Relaxed surfaces of ScZrN2 (R-3m)

Miller indices refer to the conventional cell with roughly a = 3.2 Å, c = 15.7 Å. A slab's termination, or an adsorbate's site, needn't be the most stable one. Unless it was free, the lattice is the bulk crystal's, which may come from another functional.

A (10-14) slab (8 N, 4 Sc and 4 Zr atoms), relaxed in r2SCAN:
16
Lattice="3.2103 0 0 0 6.4243 0 0 0 21.8139" pbc="T T F"
N 0 3.252 7.508
N 0 6.415 7.505
Sc 1.605 1.625 7.581
Zr 1.605 4.824 7.614
N 1.605 1.646 9.698
N 1.605 4.809 9.713
Zr 0 0.043 9.824
Sc 0 3.19 9.803
Zr 1.605 1.569 11.99
Sc 1.605 4.846 12.011
N 0 3.227 12.101
N 0 6.39 12.115
Zr 0 3.212 14.2
Sc 0 6.411 14.233
N 1.605 1.621 14.308
N 1.605 4.784 14.305

A (10-14) slab with O added as an adsorbate (16 N, 1 O, 8 Sc and 8 Zr atoms), relaxed in r2SCAN with the first 16 atoms held:
33
Lattice="6.4206 0 0 0 6.4243 0 0 0 21.8139" pbc="T T F"
Sc 1.605 1.625 6.331
Sc 4.815 1.625 6.331
N 0 3.252 6.258
N 3.21 3.252 6.258
N 0 6.415 6.255
N 3.21 6.415 6.255
Zr 1.605 4.824 6.364
Zr 4.815 4.824 6.364
N 1.605 1.646 8.448
N 4.815 1.646 8.448
N 1.605 4.809 8.463
N 4.815 4.809 8.463
Zr 0 0.043 8.574
Zr 3.21 0.043 8.574
Sc 0 3.19 8.553
Sc 3.21 3.19 8.553
Zr 1.605 1.635 10.812
Zr 4.815 1.63 10.786
Sc 1.605 4.79 10.832
Sc 4.815 4.81 10.788
N 0.019 6.417 10.822
N 3.191 6.417 10.822
N 0.002 3.22 10.878
N 3.208 3.22 10.878
N 4.815 1.461 12.873
N 4.815 4.939 12.863
Sc 3.23 6.405 12.958
Sc 6.401 6.405 12.958
N 1.605 1.662 13.089
N 1.605 4.758 13.12
Zr 3.309 3.223 13.28
Zr 6.322 3.223 13.28
O 4.815 3.204 14.657

A (10-14) slab with O added as an adsorbate (16 N, 1 O, 8 Sc and 8 Zr atoms), relaxed in r2SCAN with the first 16 atoms held:
33
Lattice="6.4206 0 0 0 6.4243 0 0 0 21.8139" pbc="T T F"
Sc 1.605 1.625 6.331
Sc 4.815 1.625 6.331
N 0 3.252 6.258
N 3.21 3.252 6.258
N 0 6.415 6.255
N 3.21 6.415 6.255
Zr 1.605 4.824 6.364
Zr 4.815 4.824 6.364
N 1.605 1.646 8.448
N 4.815 1.646 8.448
N 1.605 4.809 8.463
N 4.815 4.809 8.463
Zr 0 0.043 8.574
Zr 3.21 0.043 8.574
Sc 0 3.19 8.553
Sc 3.21 3.19 8.553
N 0 3.207 10.722
N 3.211 0.003 10.832
Zr 1.574 1.619 10.804
Zr 4.847 1.619 10.804
Sc 1.572 4.813 10.816
Sc 4.849 4.813 10.817
N 3.21 3.231 10.868
N 0 6.41 10.877
N 1.637 1.605 13.01
N 4.785 1.605 13.01
Zr 3.21 3.242 12.999
N 1.645 4.818 13.022
N 4.776 4.818 13.022
Sc 0 6.413 13.027
Sc 3.211 6.416 13.017
Zr 0 3.219 13.543
O 0.005 3.22 15.314
